Relaxed structures from a DFT study of N on O's site in amorphous In-Ga-Zn oxide (In:Ga:Zn = 2:1:1)

They can include metastable forms and reference structures, such as a clean host or a free molecule. Learned potentials proposed many of the starting structures, and made any amorphous part.

A periodic cell (Ga18In36NO98Zn18, charge -1), relaxed in HSE06:
171
Lattice="13.0015 0 0 0 13.0015 0 0 0 13.0015" pbc="T T T"
O 0.488 0.406 0.009
O 12.094 6.33 0.037
In 2.693 3.629 0.134
Zn 7.212 2.881 0.198
O 0.712 4.169 0.241
Ga 2.168 12.604 0.385
In 9.583 12.616 0.41
O 7.771 6.278 0.478
O 11.268 11.374 0.501
O 6.606 1.005 0.591
In 1.122 6.381 0.55
O 9.583 8.682 0.649
Ga 7.797 8.128 0.708
In 3.822 8.665 0.752
O 4.377 10.666 0.768
O 5.696 4.009 0.899
O 3.154 5.523 0.879
Ga 9.17 5.19 0.966
Zn 4.718 1.367 1.131
O 5.395 7.409 1.05
O 1.868 8.267 1.153
O 11.408 3.517 1.307
Ga 10.023 2.381 1.439
O 1.121 11.237 1.365
O 8.524 3.54 1.619
O 12.122 8.659 1.687
In 12.501 12.633 1.785
O 3.261 0 1.851
Ga 0.784 9.494 1.924
O 8.922 11.436 2.017
O 10.578 0.704 2.062
In 10.449 9.918 2.099
O 2.388 3.226 2.234
In 0.192 3.522 2.375
O 10.023 5.915 2.407
O 7.283 8.812 2.384
Zn 6.863 0.725 2.647
O 0.992 5.665 2.638
Ga 2.866 5.01 2.727
Zn 7.284 10.689 2.727
O 0.379 1.278 2.793
In 4.157 11.307 2.76
Zn 2.392 1.409 2.942
O 5.436 2.059 2.869
Zn 11.332 7.259 2.873
In 6.096 4.062 2.971
In 5.626 7.616 3.146
O 4.134 9.102 3.085
O 6.048 12.017 3.244
O 4.611 5.646 3.377
O 11.562 11.331 3.379
O 7.399 5.504 3.712
O 8.344 1.082 3.806
O 10.068 8.649 3.798
O 0.92 9.452 3.766
In 9.705 12.448 3.807
Ga 9.218 5.255 3.914
O 9.983 3.668 4.405
O 2.43 4.562 4.542
O 3.166 1.087 4.62
O 12.856 3.329 4.555
O 11.937 6.547 4.648
In 1.01 6.331 4.697
Zn 8.345 9.1 4.663
Ga 12.819 10.61 4.699
O 8.254 11.089 4.653
O 3.364 11.272 4.661
In 12.68 1.142 4.802
Zn 4.929 1.778 4.787
In 2.806 9.276 4.917
O 0.643 12.241 4.92
Ga 9.336 2.071 5.034
O 6.615 7.984 5.04
O 10.696 0.791 5.125
O 5.742 3.629 5.103
N 2.737 7.211 5.342
Zn 11.563 4.553 5.399
In 4.204 5.144 5.486
O 9.377 6.183 5.545
Zn 6.693 11.937 5.463
Ga 2.413 12.655 5.487
Zn 7.364 6.254 5.59
In 10.701 7.949 5.802
O 5.784 0.502 5.995
O 11.861 9.735 6.011
O 1.149 1.403 6.235
In 1.474 3.452 6.155
O 8.537 2.272 6.64
Zn 6.891 3.333 6.641
O 0.646 5.357 6.571
O 8.878 8.769 6.566
O 1.553 10.098 6.561
O 3.523 3.509 6.717
O 4.062 9.186 6.8
In 6.033 8.713 6.929
O 4.936 6.327 7.075
O 6.776 10.663 7.15
O 7.412 5.199 7.234
O 11.165 4.46 7.308
In 3.036 7.282 7.371
O 2.972 12.605 7.366
In 4.93 0.734 7.834
In 9.383 5.449 7.831
In 9.007 10.345 7.82
In 12.917 10.327 7.816
O 10.775 7.088 7.894
In 3.016 10.558 8.032
O 12.634 12.453 8.038
O 9.454 12.304 8.075
In 1.257 0.829 8.236
O 6.383 2.333 8.241
In 12.659 5.941 8.248
In 8.244 1.044 8.326
O 0.468 2.835 8.321
Ga 3.697 3.67 8.501
O 11 10.051 8.74
O 2.47 5.062 8.776
O 3.433 1.825 8.861
In 6.147 5.983 8.857
O 6.209 8.05 8.896
Ga 11.064 12.677 8.945
O 6.472 12.793 8.919
In 11.473 3.177 8.971
Ga 6.326 10.98 9.048
O 10.402 1.417 9.077
O 12.982 7.863 9.053
O 3.044 7.749 9.328
Ga 11.182 8.309 9.317
O 5.159 4.266 9.445
O 1.406 10.352 9.359
O 4.608 10.445 9.351
O 9.575 4.052 9.482
O 7.884 10.064 9.606
O 8.081 6.231 9.758
Zn 1.202 3.779 9.867
O 12.508 4.804 10.036
Ga 6.351 2.885 10.082
Zn 4.719 8.52 10.162
O 1.272 1.103 10.324
O 7.943 1.692 10.342
Zn 8.083 8.108 10.345
In 3.154 5.875 10.577
In 1.42 8.651 10.559
O 10.112 7.975 10.725
O 11.647 12.588 10.773
In 3.277 1.351 10.948
Ga 8.68 4.866 10.851
O 5.328 1.666 11.019
Zn 9.795 1.859 10.987
O 2.75 3.737 11.047
O 5.067 6.498 11.043
O 11.749 2.462 11.252
Ga 12.808 0.94 11.392
O 5.941 11.424 11.364
In 6.819 0.291 11.53
O 7.131 4.018 11.463
O 1.682 6.849 11.585
O 12.667 9.281 11.634
Zn 7.68 10.445 11.627
O 3.589 9.217 11.662
Zn 12.072 11.023 11.75
O 8.536 12.095 11.786
O 3.035 12.295 11.781
Ga 4.269 10.941 11.896
O 7.234 8.682 12.049
In 11.909 4.38 12.244
O 9.834 4.852 12.271
In 11.212 8.064 12.522
In 5.785 5.76 12.836
O 9.364 1.637 12.856
O 3.217 1.682 12.981
